Relaxed structures: Cm B4C(010) on R-3 Zn2SiO4(11-20)

2 cells of B4C(010) on 1 of Zn2SiO4(11-20), with [100] along [1-10-1]; the film is strained by +1.1% and −4.6% in the plane and +1.1% along its normal. The learned potential PET-MAD placed the film on the substrate, for up to three pairs of terminations. DFT then relaxed up to 6 Å on each side of the interface, with the rest of the substrate held and the rest of the film rigid, and the same atoms of each slab alone.

The strained slab of Cm B4C(010) alone (144 B and 36 C atoms), relaxed in r2SCAN+rVV10:
180
Lattice="8.6096 0 0 3.3351 8.6613 0 0 0 30.24" pbc="T T F"
B 3.871 0.761 6.767
B 9.903 3.511 6.802
B 9.677 5.099 6.793
B 7.13 7.801 6.767
B 2.482 0.077 7.202
B 8.314 4.131 7.192
B 2.656 4.437 7.202
B 8.523 8.481 7.207
B 7.067 2.793 7.359
B 3.877 5.816 7.379
B 4.904 1.357 8.026
C 2.994 6.908 8.038
B 6.114 7.186 8.019
C 3.057 1.42 8.097
C 7.902 1.697 8.056
C 5.794 2.612 8.135
B 2.237 2.838 8.093
B 8.997 2.808 8.104
C 8.79 5.612 8.117
B 10.583 5.754 8.106
C 5.157 5.975 8.139
B 7.994 7.027 8.087
B 2.321 0.027 8.937
B 2.639 4.298 9.03
B 8.33 4.275 9.024
B 8.639 8.532 8.951
B 8.036 0.826 9.346
B 5.521 3.412 9.443
B 5.447 5.146 9.431
B 11.526 7.735 9.362
B 3.866 0.805 9.47
B 9.821 3.41 9.507
B 9.769 5.128 9.529
B 7.093 7.745 9.455
B 4.287 8.651 9.949
B 4.026 4.297 9.993
B 6.942 4.273 9.989
B 10.008 8.582 9.963
B 3.802 7.134 10.847
C 7.222 1.335 10.858
B 8.927 1.339 10.857
C 3.786 1.565 10.863
B 2.459 2.098 10.874
C 1.147 2.654 10.892
B 6.421 2.79 10.871
B 4.636 2.888 10.872
C 4.609 5.674 10.874
B 6.322 5.668 10.874
C 9.735 5.924 10.893
B 8.422 6.488 10.887
C 7.098 7.017 10.862
B 10.63 7.216 10.857
B 4.019 4.292 11.767
B 6.946 4.274 11.774
B 4.308 8.604 11.774
B 9.991 8.623 11.767
B 3.802 0.796 12.258
B 8.107 0.797 12.309
B 5.493 3.415 12.291
B 9.798 3.414 12.273
B 5.47 5.127 12.309
B 9.774 5.127 12.258
B 7.161 7.745 12.273
B 11.465 7.746 12.291
B 2.64 4.273 12.792
B 8.323 4.292 12.799
B 5.685 8.623 12.799
B 8.613 8.603 12.792
C 2.938 1.336 13.696
B 4.634 1.344 13.697
C 8.098 1.572 13.697
B 6.771 2.101 13.699
C 5.452 2.667 13.696
B 2.144 2.798 13.697
B 8.966 2.879 13.696
C 8.911 5.667 13.696
B 10.606 5.674 13.697
C 5.461 5.903 13.697
B 4.134 6.432 13.699
C 2.815 6.998 13.696
B 8.117 7.129 13.697
B 6.329 7.209 13.696
B 2.641 4.274 14.602
B 8.323 4.292 14.595
B 5.686 8.623 14.595
B 8.613 8.604 14.602
B 3.803 0.797 15.137
B 8.107 0.796 15.085
B 5.493 3.414 15.101
B 9.798 3.415 15.119
B 5.47 5.127 15.085
B 9.775 5.127 15.137
B 7.161 7.746 15.119
B 11.466 7.745 15.101
B 4.018 4.292 15.627
B 6.945 4.273 15.62
B 4.308 8.603 15.62
B 9.99 8.623 15.627
C 7.243 1.336 16.524
B 8.939 1.344 16.524
C 3.793 1.572 16.525
B 2.466 2.101 16.526
C 1.147 2.667 16.524
B 6.449 2.798 16.525
B 4.661 2.879 16.524
C 4.606 5.667 16.524
B 6.301 5.674 16.524
C 9.766 5.903 16.525
B 8.439 6.432 16.526
C 7.119 6.998 16.524
B 3.812 7.129 16.525
B 10.633 7.209 16.524
B 4.019 4.292 17.423
B 6.946 4.274 17.43
B 4.308 8.604 17.43
B 9.991 8.623 17.423
B 3.802 0.796 17.913
B 5.493 3.415 17.947
B 9.798 3.414 17.929
B 9.774 5.127 17.913
B 7.161 7.745 17.929
B 11.465 7.746 17.947
B 8.107 0.797 17.965
B 5.47 5.127 17.965
B 2.64 4.273 18.448
B 8.613 8.603 18.448
B 8.323 4.292 18.455
B 5.685 8.623 18.455
C 2.934 1.347 19.336
B 4.643 1.335 19.349
B 6.766 2.122 19.334
B 2.139 2.795 19.342
C 8.906 5.678 19.336
B 10.616 5.666 19.349
B 4.128 6.453 19.334
B 8.111 7.125 19.342
C 8.084 1.568 19.353
C 5.448 2.673 19.363
B 8.954 2.886 19.35
C 5.447 5.899 19.353
C 2.811 7.004 19.363
B 6.317 7.216 19.35
B 2.641 4.27 20.246
B 8.327 4.299 20.238
B 5.69 8.629 20.238
B 8.613 8.601 20.246
B 8.116 0.806 20.747
B 5.479 5.137 20.747
B 3.805 0.791 20.785
B 5.483 3.412 20.773
B 9.808 3.426 20.772
B 9.777 5.122 20.785
B 11.455 7.742 20.773
B 7.171 7.757 20.772
B 4.004 4.3 21.279
B 6.953 4.272 21.263
B 4.316 8.603 21.263
B 9.976 8.63 21.279
C 3.741 1.596 22.073
C 1.223 2.646 22.083
C 9.713 5.927 22.073
C 7.196 6.976 22.083
C 7.244 1.374 22.174
B 8.978 1.421 22.196
B 4.63 2.807 22.213
B 6.438 2.77 22.193
C 4.606 5.705 22.174
B 6.341 5.752 22.196
B 3.801 7.101 22.193
B 10.603 7.138 22.213
B 2.483 2.111 22.434
B 8.456 6.442 22.434
B 4.148 4.316 22.998
B 6.812 4.279 22.996
B 4.174 8.61 22.996
B 10.12 8.647 22.998
B 8.11 0.782 23.512
B 5.492 3.485 23.518
B 5.473 5.112 23.512
B 11.464 7.815 23.518

The interface (144 B, 36 C, 72 O, 18 Si and 36 Zn atoms), relaxed in r2SCAN+rVV10:
306
Lattice="8.6096 0 0 3.3351 8.6613 0 0 0 51.84" pbc="T T F"
O 8.684 4.381 6.746
O 4.061 8.272 6.842
O 9.602 6.922 6.886
Zn 10.823 8.157 7.491
Si 9.253 5.581 7.652
Zn 8.244 3.01 7.846
O 5.051 5.877 8.076
Si 4.641 7.501 8.132
Zn 3.703 4.579 8.293
O 4.009 2.663 8.579
O 10.504 4.941 8.581
O 5.826 0.619 8.707
Zn 2.526 1.467 8.697
O 6.006 8.242 8.714
O 6.563 3.193 8.759
O 8.174 5.96 8.875
O 9.342 2.069 9.057
O 3.308 7.55 9.088
Si 5.45 2.108 9.226
Zn 6.488 5.13 9.198
Zn 7.935 7.847 9.189
Zn 10.287 5.185 10.5
Si 9.295 2.236 10.693
Zn 11.492 8.023 10.846
O 5.241 2.154 10.856
O 2.201 1.712 11.086
O 6.106 5.146 11.116
O 9.058 3.774 11.152
O 9.965 6.921 11.232
O 7.564 7.919 11.166
O 8.204 1.232 11.327
O 3.493 4.74 11.304
O 4.504 7.253 11.585
Zn 3.655 2.84 11.764
Si 4.739 5.677 11.832
Zn 5.882 8.566 11.812
Zn 6.537 1.642 12.213
Zn 7.589 4.559 12.24
Si 8.729 7.419 12.169
O 8.286 6.162 13.122
O 9.291 8.656 13.065
O 7.017 3.107 13.387
O 4.928 5.554 13.449
O 3.659 2.5 13.714
O 2.654 0.005 13.771
Zn 4.356 4.102 14.596
Zn 5.408 7.019 14.623
Si 3.216 1.243 14.667
Zn 6.175 0.094 15.002
Si 7.24 3.008 15.006
Zn 8.387 5.865 15.072
O 7.514 1.449 15.384
O 8.507 3.948 15.449
O 4.462 0.768 15.605
O 2.026 1.714 15.688
O 5.862 3.544 15.691
O 2.959 4.897 15.745
O 9.869 6.967 15.657
O 3.86 7.432 15.738
O 6.76 6.513 15.916
Zn 0.487 0.656 16.207
Zn 1.654 3.529 16.25
Si 2.686 6.431 16.254
Zn 4.319 0.801 17.544
Si 6.622 6.561 17.54
Zn 5.486 3.675 17.587
O 2.548 6.479 17.878
O 6.348 8.095 18.049
O 8.72 0.786 18.103
O 3.947 2.617 18.106
O 5.447 5.56 18.056
O 8.049 6.025 18.137
O 1.511 3.563 18.189
O 6.075 0.383 18.345
O 7.068 2.882 18.41
Zn 9.53 7.127 18.722
Si 7.341 1.323 18.788
Zn 8.407 4.237 18.792
Si 2.757 3.088 19.127
Zn 1.617 0.228 19.198
Zn 3.899 5.973 19.171
O 3.319 4.325 20.023
O 2.313 1.831 20.08
O 4.379 7.438 20.345
O 7.565 1.223 20.407
O 8.626 4.336 20.729
O 9.631 6.83 20.672
Zn 8.045 2.689 21.581
Si 9.188 5.573 21.625
Zn 10.328 8.433 21.554
Zn 2.327 1.565 22.024
Zn 3.483 4.458 21.977
Si 4.534 7.335 21.981
O 4.846 5.787 22.347
O 5.513 0.574 22.512
O 3.841 2.639 22.467
O 5.749 8.312 22.527
O 6.436 3.113 22.565
O 10.392 5.118 22.615
O 7.95 6.05 22.587
O 3.151 7.848 22.681
O 9.355 2.196 22.939
Si 5.257 2.103 23.049
Zn 6.449 4.961 23.144
Zn 7.618 7.864 23.05
O 5.14 2.071 24.648
Si 9.21 2.228 24.57
Zn 10.215 5.022 24.579
Zn 11.233 7.941 24.579
O 8.037 1.172 25.026
O 6.06 5.121 25.013
O 7.376 7.965 24.995
O 8.849 3.739 25.078
O 2.034 1.71 25.204
O 3.402 4.552 25.174
O 9.726 6.836 25.168
Zn 5.571 8.487 25.15
O 4.276 7.119 25.264
Si 4.614 5.551 25.616
Zn 6.511 1.958 25.959
Zn 3.712 2.624 25.972
Si 8.481 7.426 26.044
Zn 7.298 4.296 26.369
O 9.134 8.642 26.9
O 7.667 6.373 27.033
O 4.832 5.401 27.224
B 4.948 2.256 27.733
B 6.555 2.803 27.878
B 5.947 0.764 28.087
B 3.851 5.287 28.203
B 2.461 6.204 28.161
B 7.902 6.41 28.5
B 9.54 5.743 28.671
B 3.858 1.561 28.759
B 5.463 3.613 28.94
B 11.292 7.859 28.865
C 6.695 0.067 29.287
C 6.944 3.382 29.292
C 4.227 4.368 29.425
B 7.871 4.647 29.412
B 9.174 7.353 29.444
B 1.757 0.362 29.495
B 3.291 3.07 29.523
C 3.359 0.297 29.605
B 1.604 3.115 29.65
C 4.013 7.966 29.573
C 9.435 4.509 29.733
B 7.476 7.561 29.655
B 7.067 6.014 30.301
B 1.066 1.655 30.438
B 9.966 5.966 30.392
B 3.939 1.707 30.485
B 6.795 0.847 30.72
B 6.833 2.607 30.759
B 4.193 5.183 30.784
B 4.159 6.985 30.847
B 8.484 6.889 30.938
B 2.536 0.855 31.02
B 2.536 2.518 31.001
B 8.498 5.156 30.975
B 5.381 1.742 31.347
B 5.649 6.015 31.322
B 8.264 1.659 31.358
B 2.739 6.072 31.363
B 5.995 0.334 32.248
B 5.878 3.204 32.24
C 5.065 4.661 32.247
C 2.575 0.044 32.342
C 7.692 0.319 32.262
B 7.656 3.088 32.254
C 2.542 3.347 32.318
B 9.824 3.854 32.304
C 8.509 4.397 32.333
B 3.351 4.672 32.266
B 5.042 7.418 32.282
B 3.231 7.537 32.277
C 8.547 7.652 32.302
B 7.228 8.166 32.318
B 5.354 1.718 33.183
B 8.281 1.7 33.176
B 2.717 6.049 33.183
B 5.644 6.03 33.176
B 2.525 0.865 33.666
B 6.83 0.865 33.718
B 2.502 2.578 33.682
B 6.807 2.577 33.7
B 4.192 5.195 33.718
B 8.498 5.196 33.666
B 4.17 6.908 33.7
B 8.474 6.909 33.682
B 1.05 1.719 34.201
B 3.977 1.7 34.208
B 7.022 6.05 34.201
B 9.95 6.03 34.208
C 6.839 0.089 35.106
B 1.694 0.318 35.105
C 3.389 0.325 35.105
B 3.334 3.113 35.105
B 1.546 3.194 35.106
C 6.848 3.325 35.105
B 5.529 3.891 35.108
C 4.202 4.42 35.106
B 7.666 4.648 35.105
C 9.361 4.656 35.105
B 9.306 7.444 35.105
B 7.518 7.525 35.106
C 4.211 7.656 35.105
B 11.501 8.222 35.108
B 1.05 1.718 36.011
B 3.977 1.7 36.004
B 7.022 6.049 36.011
B 9.949 6.03 36.004
B 2.525 0.865 36.546
B 6.83 0.865 36.494
B 2.502 2.577 36.528
B 6.807 2.578 36.51
B 4.193 5.196 36.494
B 8.497 5.195 36.546
B 4.169 6.909 36.51
B 8.474 6.908 36.528
B 5.354 1.719 37.029
B 8.282 1.7 37.036
B 2.717 6.05 37.029
B 5.645 6.03 37.036
C 2.534 0.089 37.934
B 5.998 0.318 37.934
C 7.694 0.325 37.933
B 7.639 3.113 37.933
B 5.851 3.194 37.934
C 2.543 3.325 37.933
B 9.834 3.891 37.935
C 8.507 4.42 37.934
B 3.361 4.648 37.934
C 5.057 4.656 37.933
B 5.001 7.444 37.933
B 3.213 7.525 37.934
C 8.516 7.656 37.933
B 7.196 8.222 37.935
B 5.354 1.718 38.839
B 8.281 1.7 38.832
B 2.717 6.049 38.839
B 5.644 6.03 38.832
B 2.525 0.865 39.322
B 2.502 2.578 39.338
B 8.498 5.196 39.322
B 8.474 6.909 39.338
B 6.83 0.865 39.373
B 6.807 2.577 39.356
B 4.192 5.195 39.373
B 4.17 6.908 39.356
B 1.05 1.719 39.857
B 3.977 1.7 39.864
B 7.022 6.05 39.857
B 9.95 6.03 39.864
C 6.853 0.061 40.712
C 6.873 3.338 40.731
B 5.535 3.837 40.719
C 4.215 4.392 40.712
C 4.236 7.669 40.731
B 11.508 8.168 40.719
B 1.694 0.334 40.766
C 3.388 0.31 40.78
B 3.343 3.097 40.764
B 1.56 3.202 40.779
C 9.36 4.64 40.78
B 7.666 4.665 40.766
B 9.315 7.427 40.764
B 7.533 7.533 40.779
B 1.065 1.742 41.682
B 3.98 1.67 41.679
B 9.952 6 41.679
B 7.037 6.073 41.682
B 6.82 0.852 42.066
B 6.834 2.532 42.071
B 4.183 5.183 42.066
B 4.197 6.863 42.071
B 2.522 0.844 42.236
B 2.523 2.615 42.22
B 8.494 5.174 42.236
B 8.496 6.946 42.22
B 5.374 1.691 42.638
B 8.262 1.674 42.616
B 2.737 6.022 42.638
B 5.625 6.005 42.616
B 5.822 3.14 43.391
B 3.185 7.471 43.391
B 6.059 0.346 43.531
C 7.67 0.259 43.485
C 5.032 4.589 43.485
B 3.421 4.677 43.531
C 2.455 0.014 43.641
B 7.549 3.011 43.559
C 8.427 4.344 43.641
B 4.912 7.342 43.559
C 2.565 3.408 43.667
C 8.538 7.739 43.667
B 9.668 3.54 44.011
B 7.031 7.871 44.011
B 7.999 1.54 44.37
B 5.361 5.87 44.37
B 1.864 1.024 44.534
B 7.836 5.355 44.534
B 2.161 2.611 44.893
B 8.134 6.942 44.893
B 9.351 2.054 45.161
B 6.714 6.385 45.161

The strained slab of Cm B4C(010) alone (144 B and 36 C atoms), relaxed in r2SCAN+rVV10:
180
Lattice="8.6096 0 0 3.3351 8.6613 0 0 0 30.72" pbc="T T F"
B 4.997 2.019 6.683
B 10.823 6.112 6.931
B 6.427 2.528 6.963
B 6.078 0.916 7.253
B 3.317 5.052 7.328
B 9.258 5.683 7.392
B 7.674 6.314 7.521
B 3.67 1.511 7.555
B 11.281 7.6 7.638
B 5.343 3.504 7.695
C 10.036 8.563 8.135
C 6.857 3.375 8.154
B 7.744 4.657 8.158
B 9.018 7.299 8.245
B 3.179 2.993 8.336
C 4.17 4.301 8.251
C 3.996 7.84 8.331
B 1.619 0.33 8.365
C 3.231 0.276 8.459
B 1.474 3.084 8.487
C 9.301 4.474 8.532
B 7.332 7.551 8.516
B 9.921 5.913 9.119
B 6.983 5.992 9.197
B 0.978 1.642 9.282
B 3.848 1.663 9.298
B 6.753 0.764 9.585
B 6.762 2.568 9.609
B 4.15 5.134 9.633
B 4.108 6.927 9.655
B 2.441 2.504 9.824
B 8.409 5.103 9.793
B 8.411 6.859 9.778
B 2.436 0.835 9.855
B 8.19 1.621 10.194
B 5.305 1.691 10.171
B 2.667 6.021 10.174
B 5.586 5.971 10.189
B 5.923 0.29 11.088
C 7.625 0.273 11.098
B 7.586 3.046 11.09
B 5.809 3.155 11.079
B 9.757 3.807 11.136
B 3.281 4.63 11.098
C 4.997 4.612 11.085
B 4.965 7.38 11.114
B 3.162 7.487 11.096
C 8.479 7.612 11.14
B 7.156 8.129 11.14
C 2.501 0.007 11.172
C 2.477 3.313 11.156
C 8.447 4.361 11.156
B 5.285 1.675 12.016
B 8.212 1.657 12.009
B 2.648 6.006 12.016
B 5.575 5.987 12.009
B 2.456 0.822 12.5
B 2.433 2.535 12.516
B 6.738 2.534 12.534
B 8.429 5.152 12.5
B 4.101 6.865 12.534
B 8.405 6.866 12.516
B 6.761 0.822 12.551
B 4.123 5.152 12.551
B 0.981 1.676 13.034
B 3.908 1.657 13.042
B 6.953 6.007 13.034
B 9.881 5.987 13.042
C 6.77 0.046 13.939
B 1.625 0.275 13.939
C 3.32 0.282 13.938
B 3.265 3.07 13.938
B 1.477 3.151 13.94
C 6.779 3.282 13.939
B 5.46 3.848 13.941
C 4.133 4.377 13.939
B 7.597 4.605 13.939
C 9.292 4.613 13.938
B 9.237 7.401 13.938
B 7.449 7.481 13.94
C 4.142 7.613 13.939
B 11.432 8.179 13.941
B 0.981 1.675 14.844
B 3.908 1.657 14.837
B 6.953 6.006 14.844
B 9.88 5.987 14.837
B 6.761 0.822 15.328
B 6.738 2.535 15.344
B 4.124 5.152 15.328
B 4.1 6.866 15.344
B 2.456 0.822 15.379
B 2.433 2.534 15.362
B 8.428 5.152 15.379
B 8.405 6.865 15.362
B 5.286 1.676 15.862
B 8.213 1.657 15.87
B 2.648 6.007 15.862
B 5.576 5.987 15.87
C 2.465 0.046 16.767
B 5.929 0.275 16.767
C 7.625 0.282 16.767
B 7.57 3.07 16.766
B 5.782 3.151 16.767
C 2.474 3.282 16.767
B 9.765 3.848 16.769
C 8.438 4.377 16.767
B 3.292 4.605 16.767
C 4.987 4.613 16.767
B 4.933 7.401 16.766
B 3.144 7.481 16.767
C 8.447 7.613 16.767
B 7.127 8.179 16.769
B 5.285 1.675 17.672
B 8.212 1.657 17.665
B 2.648 6.006 17.672
B 5.575 5.987 17.665
B 2.456 0.822 18.156
B 6.761 0.822 18.207
B 2.433 2.535 18.172
B 6.738 2.534 18.19
B 4.123 5.152 18.207
B 8.429 5.152 18.156
B 4.101 6.865 18.19
B 8.405 6.866 18.172
B 0.981 1.676 18.69
B 3.908 1.657 18.698
B 6.953 6.007 18.69
B 9.881 5.987 18.698
C 6.784 0.018 19.546
C 4.146 4.348 19.546
B 1.625 0.291 19.6
C 3.319 0.267 19.614
B 3.274 3.054 19.597
B 1.491 3.159 19.613
C 6.804 3.295 19.564
B 5.466 3.794 19.552
B 7.597 4.622 19.6
C 9.291 4.597 19.614
B 9.246 7.384 19.597
B 7.464 7.49 19.613
C 4.167 7.626 19.564
B 11.439 8.125 19.552
B 3.911 1.627 20.512
B 0.996 1.699 20.515
B 6.968 6.029 20.515
B 9.883 5.957 20.512
B 6.751 0.809 20.899
B 6.765 2.489 20.905
B 4.114 5.139 20.899
B 4.128 6.82 20.905
B 2.453 0.801 21.069
B 2.454 2.572 21.054
B 8.425 5.131 21.069
B 8.427 6.902 21.054
B 8.193 1.631 21.449
B 5.556 5.962 21.449
B 5.305 1.648 21.471
B 2.668 5.979 21.471
B 5.753 3.097 22.225
B 3.116 7.428 22.225
C 7.601 0.215 22.318
C 4.963 4.546 22.318
B 5.99 0.303 22.365
B 7.48 2.968 22.393
B 3.353 4.634 22.365
B 4.843 7.299 22.393
C 2.496 3.365 22.501
C 8.358 4.301 22.474
C 8.469 7.696 22.501
C 5.721 8.632 22.474
B 9.599 3.497 22.844
B 6.962 7.827 22.844
B 7.93 1.497 23.204
B 5.292 5.827 23.204
B 1.795 0.981 23.368
B 7.767 5.312 23.368
B 2.092 2.568 23.727
B 8.065 6.899 23.727
B 9.282 2.011 23.995
B 6.645 6.342 23.995
